Relaxed structures: amorphous SiO2/HfO2 with an oxide layer of 50% Ca and 50% Mo

Each slab has the added oxide between SiO2 below and HfO2 above. Learned potentials melted, quenched and relaxed it. DFT then relaxed only its middle, for up to 12 steps.

A slab (Ca4Hf24Mo4O112Si24), relaxed in r2SCAN:
168
Lattice="10.5 0 0 0 10.5 0 0 0 30" pbc="T T F"
O 7.79 6.24 5.404
O 10.41 6.859 5.394
O 4.939 6.402 5.456
O 6.233 4.165 5.629
O 9.533 4.225 5.734
O 2.525 7.428 5.779
O 0.733 9.463 5.766
O 2.498 0.951 5.944
O 7.831 2.153 6.026
Si 6.339 5.727 5.959
Si 9.263 5.832 5.987
O 10.414 1.648 6.051
Si 0.988 7.881 6.115
O 5.089 1.95 6.188
Si 1.001 0.464 6.392
Si 6.422 2.822 6.497
Si 9.294 2.764 6.46
Si 3.802 6.824 6.571
Si 3.625 1.691 6.856
O 2.949 3.075 7.343
O 4.55 7.909 7.536
O 3.467 5.588 7.604
O 6.349 5.993 7.566
O 9.305 6.053 7.611
O 0.857 7.606 7.717
O 0.977 0.293 7.998
O 1.061 4.887 7.954
O 7.126 8.416 8.041
O 3.947 0.714 8.089
O 9.174 3.035 8.084
O 6.599 3.22 8.084
Si 2.572 4.368 8.217
Si 0.24 6.236 8.347
Si 5.906 7.375 8.271
O 9.079 9.995 8.729
O 6.504 0.295 8.834
Si 7.905 3.385 9.061
Si 7.565 9.588 9.06
Si 0.048 10.423 9.248
Si 4.973 0.55 9.302
O 2.694 3.952 9.789
O 8.065 4.821 9.87
O 0.293 6.402 9.928
O 5.672 7.17 9.856
O 0.76 9.274 10.126
O 10.373 1.22 10.182
O 4.483 9.787 10.169
O 4.912 1.857 10.253
O 7.768 2.353 10.302
O 7.44 8.998 10.581
Si 6.431 7.833 11.134
Si 2.354 3.754 11.385
Si 8.172 5.313 11.43
Si 0.531 6.214 11.521
Si 1.153 9.128 11.694
Si 0.112 1.452 11.763
O 1.212 2.652 11.786
O 1.792 5.228 11.835
O 7.29 6.62 11.786
Si 4.197 9.553 11.755
Si 4.777 1.961 11.864
Si 7.749 2.494 11.911
O 2.734 8.944 11.887
O 9.666 5.494 11.991
O 3.743 3.207 12.097
O 0.574 7.691 12.192
O 5.371 8.494 12.179
O 0.624 0.022 12.391
O 4.207 0.544 12.444
O 9.159 1.864 12.422
O 7.641 4.076 12.363
O 6.302 2.009 12.485
O 2.744 6.65 14.564
O 3.422 9.456 14.551
O 4.729 4.635 14.66
Ca 7.022 4.379 14.784
O 1.835 4.104 14.871
O 8.362 10.282 15.046
O 1.862 1.284 15.109
O 8.438 2.527 15.285
Mo 3.167 5.135 15.325
Mo 3.355 0.464 15.407
O 4.737 1.627 15.38
O 8.335 6.16 15.376
O 0.12 7.831 16.094
Mo 8.418 1.025 16.187
Ca 2.381 8.101 16.311
Mo 9.56 6.532 16.567
Ca 1.108 2.83 16.752
O 6.499 3.982 16.854
O 10.049 0.861 17.037
O 3.316 3.623 16.993
O 0.05 5.114 16.989
O 3.22 6.133 17
O 6.805 0.911 17.101
O 3.219 10.328 17.089
Hf 5.117 2.723 17.159
O 8.896 6.807 18.226
O 1.572 1.334 18.843
O 4.892 1.419 18.784
Hf 3.176 5.093 18.773
Ca 6.725 5.279 18.842
O 1.377 3.938 18.898
O 4.916 3.942 18.917
O 1.435 9.3 18.886
O 8.479 9.466 18.889
O 8.484 1.452 18.994
O 8.687 4.195 19.044
O 5.067 9.406 19.014
Hf 10.225 0.292 19.144
Hf 3.221 0.044 19.237
Hf 6.769 0.232 19.183
Hf 10.337 5.295 19.332
O 1.66 6.456 19.316
O 4.347 6.528 19.566
O 6.895 7.002 20.237
Hf 8.472 8.147 20.427
Hf 1.553 2.661 20.503
Hf 4.981 2.757 20.54
Hf 8.449 2.829 20.484
Hf 5.16 8.027 20.467
Hf 1.327 8.067 20.457
O 10.061 6.885 20.603
O 3.271 1.444 20.744
O 6.665 1.579 20.66
O 10.281 1.621 20.671
O 3.195 9.107 20.848
O 3.196 4.079 20.876
O 10.258 9.435 20.882
O 6.712 4.06 20.953
O 10.342 4.133 20.992
O 6.819 9.45 20.951
O 1.498 2.956 22.598
O 4.996 2.955 22.598
O 8.497 2.955 22.599
O 1.495 8.206 22.6
O 4.997 8.206 22.602
O 8.497 8.206 22.602
O 1.498 0.231 22.794
O 5 0.23 22.794
O 8.497 0.23 22.799
O 1.5 5.481 22.791
O 4.997 5.48 22.795
O 8.498 5.479 22.798
Hf 3.248 4.366 23.083
Hf 6.746 4.367 23.083
Hf 10.249 4.367 23.082
Hf 3.248 9.618 23.083
Hf 6.747 9.617 23.088
Hf 10.248 9.616 23.086
Hf 1.499 1.703 24.181
Hf 4.998 1.701 24.182
Hf 8.498 1.702 24.183
Hf 1.499 6.951 24.182
Hf 4.997 6.951 24.184
Hf 8.499 6.951 24.184
O 3.249 0.555 24.608
O 6.747 0.554 24.613
O 10.248 0.554 24.609
O 3.247 2.995 24.555
O 6.744 2.994 24.554
O 10.248 2.993 24.552
O 3.248 5.804 24.61
O 6.746 5.805 24.608
O 10.251 5.802 24.607
O 3.244 8.245 24.553
O 6.747 8.244 24.559
O 10.248 8.241 24.556

A slab (Ca4Hf24Mo4O112Si24), relaxed in r2SCAN:
168
Lattice="10.5 0 0 0 10.5 0 0 0 30" pbc="T T F"
O 7.074 5.351 5.45
O 8.519 3.264 5.521
O 4.987 6.878 5.61
O 9.658 9.838 5.641
O 0.181 1.954 5.789
O 0.359 4.674 5.801
O 10.15 7.222 5.812
O 5.812 2.971 5.888
O 3.707 4.437 5.925
O 2.232 6.563 5.88
O 7.643 7.976 5.89
Si 7.146 3.866 6.118
Si 6.57 6.749 6.1
Si 9.993 3.36 6.212
Si 3.713 6.039 6.272
Si 9.18 8.419 6.317
Si 0.029 0.477 6.441
Si 0.732 6.16 6.381
O 3.584 1.677 6.533
Si 4.358 3.107 6.622
O 1.559 10.446 6.649
Si 2.772 0.63 7.491
O 7.267 3.893 7.743
O 6.54 6.491 7.689
O 9.819 3.483 7.824
O 9.779 0.637 7.885
O 3.912 6.239 7.877
O 9.44 8.628 7.936
O 0.684 6.24 8.011
O 3.672 9.899 8.093
O 4.418 3.445 8.192
O 2.139 1.494 8.72
Si 8.556 4.02 8.698
Si 5.299 6.483 8.7
O 8.817 5.601 9.021
Si 9.726 9.904 8.962
O 5.223 7.989 9.304
Si 10.311 6.122 9.353
Si 4.225 9.249 9.501
Si 4.483 3.87 9.727
O 0.722 9.978 9.683
O 5.377 5.255 9.792
O 8.438 2.968 9.951
O 8.747 0.157 10.079
Si 1.454 0.92 10.075
O 2.991 4.138 10.232
O 0.543 4.97 10.188
O 4.98 10.475 10.242
O 10.166 7.433 10.286
O 3.033 8.731 10.466
O 4.939 2.59 10.617
Si 9.078 1.672 10.706
O 0.228 1.779 10.706
O 2.703 0.976 11.14
Si 1.893 4.921 11.059
Si 4.358 1.163 11.154
O 2.456 6.391 11.406
Si 2.565 7.953 11.808
Si 10.111 7.636 11.919
O 1.051 8.459 12.246
O 8.655 1.674 12.283
O 1.441 4.136 12.388
O 8.957 8.572 12.416
O 4.921 0.994 12.646
O 10.231 6.205 12.664
O 3.541 8.184 13.05
Ca 10.195 10.263 13.185
Si 0.295 4.831 13.313
O 9.517 3.893 13.514
Si 8.928 2.406 13.806
Si 5.036 0.381 14.119
O 6.233 9.724 14.209
O 9.952 1.436 14.515
O 3.58 10.249 14.539
O 7.521 2.612 14.606
O 1.098 5.232 14.655
O 2.221 2.741 15.037
Mo 3.631 8.316 15.023
O 9.278 9.034 14.976
O 7.597 6.916 15.116
O 4.94 7.189 15.105
Mo 7.585 8.65 15.072
O 5.267 1.519 15.221
O 2.125 7.549 15.319
Mo 2.119 4.201 15.954
O 3.703 4.924 16.23
Mo 6.56 2.447 16.294
Ca 0.075 7.273 16.297
Ca 2.236 0.68 16.416
Ca 5.908 5.938 16.678
O 3.9 9.05 16.731
O 7.277 9.007 16.758
O 7.386 4.05 16.919
O 0.759 9.439 16.92
O 0.648 4.899 16.972
O 7.47 1.298 17.111
O 5.165 2.803 17.448
O 2.242 3.08 17.573
O 5.794 7.59 18.478
O 9.425 7.881 18.488
O 2.524 0.091 18.646
O 5.785 4.898 18.805
O 2.471 5.348 18.828
O 9.31 5.272 18.754
O 2.284 8.009 18.761
Hf 4.104 8.962 18.796
Hf 0.591 9.26 18.819
O 5.843 10.197 18.79
O 9.194 10.365 18.79
Hf 3.89 3.858 18.896
Hf 0.689 4.132 18.859
Hf 7.596 8.997 18.863
Hf 7.807 3.967 18.972
O 9.65 2.768 19.14
O 4.337 2.252 20.011
O 7.348 2.28 20.022
O 1.922 2.964 19.98
Hf 9.182 1.152 20.24
Hf 5.792 6.387 20.236
Hf 5.835 0.968 20.308
Hf 2.504 1.159 20.318
Hf 9.397 6.623 20.256
Hf 2.317 6.653 20.314
O 4.151 7.627 20.422
O 7.568 7.62 20.352
O 0.537 7.796 20.516
O 0.598 0.212 20.584
O 4.119 5.048 20.745
O 7.594 5.072 20.711
O 0.564 5.214 20.684
O 7.593 10.302 20.75
O 4.096 10.287 20.757
O 2.343 1.019 22.399
O 5.848 1.016 22.398
O 9.346 1.019 22.402
O 2.343 6.27 22.401
O 5.848 6.266 22.396
O 9.349 6.267 22.396
O 2.347 3.74 22.595
O 5.847 3.739 22.589
O 9.347 3.739 22.598
O 2.346 8.992 22.598
O 5.848 8.988 22.592
O 9.346 8.99 22.593
Hf 0.597 4.855 22.884
Hf 4.097 4.854 22.88
Hf 7.597 4.853 22.878
Hf 0.595 10.106 22.884
Hf 4.097 10.104 22.881
Hf 7.597 10.105 22.883
Hf 2.346 2.268 23.984
Hf 5.846 2.268 23.982
Hf 9.346 2.268 23.988
Hf 2.345 7.518 23.986
Hf 5.847 7.516 23.982
Hf 9.346 7.517 23.982
O 0.596 0.973 24.359
O 4.096 0.971 24.353
O 7.597 0.973 24.358
O 0.597 3.416 24.412
O 4.098 3.413 24.407
O 7.593 3.416 24.409
O 0.594 6.223 24.359
O 4.098 6.22 24.354
O 7.598 6.222 24.352
O 0.594 8.665 24.41
O 4.097 8.663 24.408
O 7.595 8.664 24.409

A slab (Ca4Hf24Mo4O112Si24), relaxed in r2SCAN:
168
Lattice="10.5 0 0 0 10.5 0 0 0 30" pbc="T T F"
O 1.726 0.815 5.403
O 8.563 4.352 5.456
O 8.873 7.211 5.536
O 9.904 9.843 5.524
O 4.494 1.259 5.602
O 7.326 1.817 5.727
O 9.898 2.016 5.761
O 2.766 3.223 5.784
O 5.592 3.574 6.008
Si 0.227 0.651 6.065
Si 2.967 1.622 6.095
Si 8.563 2.838 6.142
Si 8.208 5.837 6.112
O 6.58 5.995 6.065
Si 5.797 2.002 6.269
O 1.761 5.754 6.289
Si 9.53 8.482 6.351
Si 2.728 4.519 6.738
Si 5.654 4.928 6.873
O 0.451 7.987 6.905
O 4.114 5.325 6.999
Si 1.43 6.865 7.44
O 8.553 8.902 7.565
O 0.432 0.506 7.681
O 2.876 1.287 7.689
O 8.64 5.703 7.683
O 5.712 1.647 7.84
O 8.455 3.114 7.756
O 2.737 7.598 8.07
O 2.188 3.916 8.153
O 6.353 4.644 8.32
Si 7.969 4.474 8.53
Si 1.719 0.686 8.664
O 0.811 6.047 8.692
O 6.681 10.021 8.983
Si 8.082 9.222 9.062
Si 5.957 0.939 9.248
O 2.209 9.795 9.315
Si 1.655 4.832 9.358
Si 2.817 8.33 9.514
O 1.33 1.597 9.945
O 7.846 7.84 9.892
O 4.364 8.261 10.039
O 9.128 10.106 9.95
O 4.622 0.681 10.136
O 6.892 1.915 10.144
O 8.378 4.48 10.064
O 2.951 5.321 10.234
O 0.627 4.167 10.372
O 1.966 7.624 10.743
Si 2.624 6.314 11.492
Si 7.717 7.715 11.502
Si 1.34 1.41 11.57
Si 4.7 8.217 11.639
Si 9.263 10.265 11.575
Si 8.228 4.672 11.662
Si 4.328 0.628 11.755
Si 7.02 1.932 11.762
O 0.282 0.207 11.924
O 7.698 6.169 11.918
O 2.872 1.229 12.008
Si 0.612 4.245 11.99
O 6.269 8.238 12.009
O 8.219 0.893 12.134
O 7.287 3.467 12.212
O 3.947 6.894 12.245
O 8.775 8.794 12.172
O 4.189 9.599 12.279
O 5.62 1.393 12.412
O 0.919 2.728 12.419
O 9.629 4.62 12.445
O 1.637 5.446 12.457
O 8.39 7.044 14.529
O 3.856 0.69 14.571
O 9.257 10.441 14.817
Ca 7.387 9.153 14.879
O 8.514 2.632 14.971
O 5.207 9.172 15.704
O 10.204 5.273 15.846
Mo 9.166 1.305 15.912
O 1.919 9.751 16.022
Mo 3.674 10.265 15.98
O 0.479 2.102 16.126
Mo 8.819 6.411 16.097
O 3.975 6.403 16.433
Ca 6.799 3.107 16.484
O 4.669 3.71 16.578
O 7.569 0.969 16.774
O 7.661 5.249 16.832
O 7.364 7.895 16.765
Ca 1.853 7.316 16.89
O 2.103 4.822 17.14
O 3.475 1.012 17.229
Hf 5.323 7.649 17.236
O 9.779 7.579 17.166
Hf 0.307 3.911 17.354
Hf 1.323 0.803 17.598
O 9.841 0.441 17.674
O 8.997 3.05 17.695
Mo 3.879 4.792 17.668
O 3.678 8.734 17.694
O 5.19 5.957 18.566
O 1.182 2.526 18.664
Hf 8.31 8.213 18.679
O 6.778 2.913 18.802
O 10.245 5.211 18.871
O 2.211 6.874 19.041
O 6.083 8.296 18.98
O 1.55 9.919 19.028
Hf 8.279 1.438 19.113
O 3.783 3.906 19.174
Hf 8.087 4.455 19.225
O 7.707 10.042 19.168
O 7.791 6.431 19.319
Hf 3.242 8.797 19.694
O 9.948 8.128 19.955
O 4.363 10.461 19.964
O 9.143 3.24 20.324
Hf 0.814 6.406 20.296
O 9.784 0.931 20.361
Ca 5.275 2.705 20.52
Hf 6.011 6.609 20.505
Hf 6.094 9.793 20.58
Hf 0.575 2.725 20.653
Hf 0.372 9.843 20.687
O 6.775 4.699 20.902
O 4.513 7.901 20.899
O 6.953 1.12 20.956
O 1.459 4.587 21.018
O 1.679 1.087 21.143
O 1.758 8.239 21.114
O 7.215 8.12 21.166
O 0.543 2.861 22.725
O 5.792 2.861 22.731
O 0.541 6.362 22.727
O 5.79 6.364 22.732
O 0.54 9.861 22.726
O 5.789 9.862 22.732
O 3.071 2.862 22.925
O 8.32 2.863 22.928
O 3.069 6.362 22.925
O 8.318 6.365 22.929
O 3.068 9.862 22.926
O 8.317 9.863 22.929
Hf 1.957 1.112 23.209
Hf 7.207 1.113 23.217
Hf 1.958 4.61 23.21
Hf 7.208 4.613 23.215
Hf 1.956 8.112 23.21
Hf 7.205 8.113 23.218
Hf 4.543 2.861 24.315
Hf 9.795 2.862 24.313
Hf 4.541 6.361 24.316
Hf 9.794 6.362 24.313
Hf 4.54 9.861 24.316
Hf 9.793 9.862 24.313
O 0.589 1.113 24.681
O 3.396 1.113 24.738
O 5.837 1.111 24.688
O 8.648 1.113 24.742
O 0.589 4.61 24.681
O 3.397 4.612 24.739
O 5.838 4.611 24.686
O 8.65 4.615 24.741
O 0.589 8.113 24.684
O 3.396 8.112 24.738
O 5.837 8.112 24.691
O 8.649 8.114 24.742

A slab (Ca4Hf24Mo4O112Si24), relaxed in r2SCAN:
168
Lattice="10.5 0 0 0 10.5 0 0 0 30" pbc="T T F"
O 9.453 1.031 5.432
O 2.692 1.472 5.444
O 0.976 9.902 5.424
O 9.105 8.671 5.63
O 3.424 9.337 5.617
O 3.265 4.152 5.667
O 4.354 6.725 5.69
O 8.498 3.562 5.813
Si 9.963 10.041 5.943
Si 2.359 10.477 6.039
O 0.69 3.065 6.062
O 5.934 4.643 6.102
Si 9.647 2.476 6.227
Si 2.338 2.895 6.194
O 8.193 6.123 6.157
Si 4.397 5.188 6.305
Si 4.208 8.184 6.437
Si 7.524 4.675 6.542
O 5.645 8.907 6.715
Si 8.807 7.499 6.763
O 10.143 7.243 7.627
O 9.979 10.101 7.565
O 2.252 0.192 7.671
O 9.347 2.107 7.79
O 2.799 2.696 7.751
O 3.351 7.867 7.79
O 7.481 0.161 7.917
O 3.961 5.355 7.873
O 7.769 8.031 7.87
Si 6.704 9.219 7.9
O 7.533 4.379 8.128
Si 9.003 0.622 8.347
Si 2.952 1.328 8.615
Si 3.072 6.487 8.625
O 1.5 6.109 8.759
O 4.458 0.77 8.879
Si 0.202 7.023 9.106
O 5.85 9.035 9.249
Si 7.174 4.234 9.709
O 9.203 0.712 9.904
O 2.077 1.54 9.956
O 9.762 6.051 9.963
O 0.42 8.378 9.992
Si 4.971 10.149 10
O 6.391 2.861 10.13
O 3.736 6.517 10.112
O 6.296 5.532 10.18
O 0.746 3.892 10.409
O 8.531 3.992 10.562
Si 9.925 4.73 10.863
O 3.832 9.416 10.858
O 6.002 0.389 10.981
Si 1.436 2.558 11.03
Si 4.997 6.02 11.038
Si 6.489 1.848 11.409
Si 9.387 0.955 11.482
Si 0.22 8.739 11.595
O 0.194 1.864 11.818
O 4.552 4.747 11.93
O 7.989 1.599 12.017
O 2.647 2.988 12.016
O 5.189 7.298 12.033
O 9.759 9.985 12.01
O 9.953 7.526 12.25
O 1.695 9.031 12.217
Mo 3.448 8.293 12.414
O 5.376 2.333 12.512
O 10.072 5.018 12.463
Si 4.123 3.388 12.68
O 2.774 6.758 12.915
Si 9.556 6.379 13.333
O 8.049 6.55 13.779
O 4.106 9.036 13.806
Ca 1.708 4.995 13.929
O 3.778 3.487 14.22
O 8.569 3.109 14.315
O 0.132 6.492 14.525
Ca 6.168 7.329 14.596
O 10.093 1.102 15.137
Ca 4.309 1.56 15.436
Mo 8.718 2.19 15.717
O 7.389 8.854 15.735
Ca 9.565 8.16 15.769
O 7.44 0.926 15.979
O 2.534 5.476 16
O 1.711 2.9 16.097
O 2.704 0.199 16.423
O 6.049 5.827 16.486
O 7.688 3.658 16.634
O 8.883 6.196 16.575
Hf 0.917 0.983 16.694
O 5.347 10.365 16.725
Si 6.934 9.99 16.783
Mo 2.562 4.16 17.085
O 4.25 7.767 17.062
O 4.112 3.027 17.174
O 10.465 9.794 17.249
O 9.857 2.459 17.253
Mo 7.59 5.34 17.288
Hf 3.808 9.552 17.785
O 7.435 9.68 18.281
O 3.539 5.126 18.436
O 1.276 4.256 18.495
Hf 5.014 6.641 18.51
O 7.035 7.019 18.454
O 1.252 1.378 18.722
O 6.728 1.79 18.679
O 2.05 8.823 18.797
O 6.088 4.647 18.854
O 8.78 4.783 18.862
Hf 5.11 2.788 18.977
O 3.967 0.845 19.201
Hf 10.184 2.956 19.246
Hf 0.131 9.752 19.249
O 4.655 8.53 19.475
O 9.485 0.923 19.651
O 9.358 8.461 19.913
Hf 7.407 8.395 19.983
Hf 2.487 4.897 20.283
Hf 7.645 1.33 20.359
Hf 2.483 1.444 20.365
O 3.635 3.168 20.363
Hf 7.481 4.705 20.401
O 3.92 6.364 20.421
Hf 2.842 8.077 20.504
O 8.823 3.106 20.673
O 1.13 3.105 20.8
O 1.417 6.603 20.794
O 6.318 3.021 20.874
O 6.764 6.584 20.893
O 1.483 10.107 20.871
O 6.71 10.109 20.884
O 2.478 1.34 22.516
O 7.729 1.34 22.517
O 2.478 4.834 22.514
O 7.728 4.836 22.519
O 2.477 8.339 22.511
O 7.726 8.338 22.516
O 5.2 1.335 22.705
O 10.45 1.343 22.712
O 5.2 4.832 22.71
O 10.449 4.838 22.71
O 5.199 8.334 22.708
O 10.449 8.339 22.712
Hf 1.068 3.091 23
Hf 6.318 3.084 22.998
Hf 1.063 6.588 22.995
Hf 6.314 6.584 22.999
Hf 1.065 10.09 22.998
Hf 6.316 10.085 22.998
Hf 3.732 1.334 24.099
Hf 8.981 1.339 24.103
Hf 3.729 4.832 24.099
Hf 8.98 4.837 24.103
Hf 3.727 8.333 24.097
Hf 8.977 8.337 24.102
O 2.437 3.088 24.475
O 4.879 3.081 24.524
O 7.686 3.088 24.475
O 10.129 3.091 24.528
O 2.433 6.589 24.467
O 4.874 6.582 24.523
O 7.683 6.591 24.474
O 10.125 6.587 24.524
O 2.434 10.085 24.471
O 4.876 10.084 24.521
O 7.684 10.088 24.474
O 10.126 10.089 24.523

A slab (Ca4Hf24Mo4O112Si24), relaxed in r2SCAN:
168
Lattice="10.5 0 0 0 10.5 0 0 0 30" pbc="T T F"
O 9.097 1.572 5.353
O 8.231 4.339 5.441
O 7.171 6.848 5.443
O 8.261 9.441 5.498
O 0.413 10.182 5.742
Si 9.341 0.075 6.004
Si 8.939 3.014 6.145
O 5.529 4.785 6.113
Si 7.1 5.345 6.123
Si 7.196 8.347 6.131
O 5.653 8.899 6.148
O 3.192 10.084 6.094
O 5.599 0.946 6.327
O 2.897 3.779 6.566
O 10.487 3.394 6.655
Si 4.717 10.113 6.714
Si 1.708 10.411 6.726
O 1.726 1.472 7.164
O 7.702 2.66 7.168
Si 1.526 3.075 7.23
Si 4.393 4.19 7.172
Si 6.295 1.896 7.465
O 9.164 0.213 7.622
O 7.541 5.536 7.683
O 7.702 8.119 7.66
O 5.116 2.912 7.867
O 1.435 9.415 7.982
O 4.487 10.1 8.323
O 4.138 5.215 8.404
Si 7.386 6.855 8.627
O 6.744 0.899 8.657
O 1.603 3.578 8.763
Si 8.28 0.438 8.942
O 5.848 6.997 9.126
O 9.099 1.657 9.606
Si 1.645 9.479 9.596
Si 4.964 5.766 9.671
O 8.429 6.72 9.834
Si 4.442 9.969 9.911
O 1.508 0.528 10.095
O 3.125 9.017 10.108
O 8.171 9.787 10.068
O 5.983 4.618 10.204
Si 1.301 3.806 10.32
O 0.616 8.541 10.405
O 4.09 0.963 10.47
O 10.258 3.636 10.738
O 5.681 9.369 10.69
O 1.71 5.279 10.825
O 4.07 6.282 10.92
Si 9.224 2.405 11.006
Si 2.61 1.238 11.061
O 2.293 2.812 11.133
O 7.757 2.982 11.393
Si 7.161 9.549 11.351
Si 6.797 4.24 11.547
Si 8.404 6.811 11.453
Si 2.74 6.022 11.8
O 7.543 8.077 11.916
O 7.706 5.474 12.031
O 9.909 6.896 12.03
Si 0.524 8.085 11.963
O 9.813 1.512 12.176
O 1.953 7.317 12.415
O 7.148 0.087 12.532
O 2.563 0.609 12.546
O 5.648 3.918 12.647
O 0.202 9.224 13.035
O 3.194 5.079 13.094
Si 4.35 4.01 13.559
O 3.812 2.566 13.924
Hf 10.341 0.84 13.98
Si 2.658 1.263 14.043
O 1.374 2.342 14.097
Ca 6.409 0.353 14.484
O 7.37 6.499 14.472
O 4.036 0.362 14.748
O 1.615 0.13 14.893
O 9.421 2.41 15.046
O 4.963 4.601 15.02
Ca 0.873 8.49 15.119
O 9.175 10.048 15.147
Ca 0.752 4.125 15.185
O 10.052 6.337 15.379
Mo 8.328 6.325 15.839
O 5.506 9.563 16.287
O 2.92 8.578 16.431
Mo 3.743 10.091 16.442
O 7.94 4.668 16.499
O 7.363 1.153 16.695
O 2.733 4.426 16.68
Mo 4.469 4.39 16.785
O 7.97 7.846 16.821
Hf 8.809 2.74 16.856
Hf 8.919 9.878 17.035
O 2.775 0.902 17.192
O 10.469 3.881 17.365
O 0.047 8.724 17.386
O 5.106 2.85 17.537
O 10.019 1.069 17.558
O 4.932 5.867 17.597
Ca 5.867 8.099 18.117
Hf 6.201 1.207 18.448
O 4.706 10.197 18.457
O 7.506 9.955 18.726
Hf 1.167 1.073 18.85
O 7.661 2.688 18.751
O 2.291 2.886 18.894
O 1.776 6.33 18.937
Hf 0.91 4.379 19.049
O 7.37 6.387 18.953
O 2.191 9.724 18.967
Hf 0.858 8.219 19.172
O 10.458 2.577 19.85
O 10.349 10.115 19.822
O 9.64 5.049 19.948
O 4.457 7.983 20.029
O 4.429 4.706 20.147
O 9.644 7.623 20.081
O 4.931 1.448 20.185
Hf 3.67 9.907 20.264
Hf 3.578 2.937 20.448
Hf 8.631 2.974 20.431
Hf 3.327 6.346 20.407
Mo 8.282 6.309 20.378
Hf 8.553 9.731 20.452
O 2.305 1.062 20.804
O 7.787 1.089 20.872
O 1.995 4.57 20.931
O 7.396 8.01 20.939
O 2.032 8.067 20.941
O 7.432 4.66 20.954
O 3.344 2.841 22.542
O 8.594 2.835 22.547
O 3.343 6.339 22.546
O 8.593 6.339 22.546
O 3.342 9.837 22.541
O 8.594 9.845 22.547
O 0.816 2.84 22.738
O 6.066 2.838 22.74
O 0.815 6.339 22.74
O 6.067 6.338 22.741
O 0.815 9.838 22.736
O 6.066 9.84 22.736
Hf 1.93 1.089 23.023
Hf 7.183 1.089 23.033
Hf 1.931 4.59 23.028
Hf 7.18 4.588 23.03
Hf 1.931 8.089 23.026
Hf 7.181 8.09 23.028
Hf 4.594 2.837 24.129
Hf 9.846 2.838 24.131
Hf 4.595 6.337 24.13
Hf 9.845 6.338 24.13
Hf 4.594 9.837 24.126
Hf 9.846 9.839 24.131
O 3.3 1.09 24.496
O 8.551 1.092 24.51
O 3.3 4.589 24.503
O 8.551 4.59 24.503
O 3.3 8.093 24.501
O 8.551 8.092 24.501
O 0.494 1.088 24.551
O 5.741 1.087 24.555
O 0.492 4.589 24.554
O 5.742 4.587 24.554
O 0.492 8.089 24.554
O 5.741 8.088 24.552
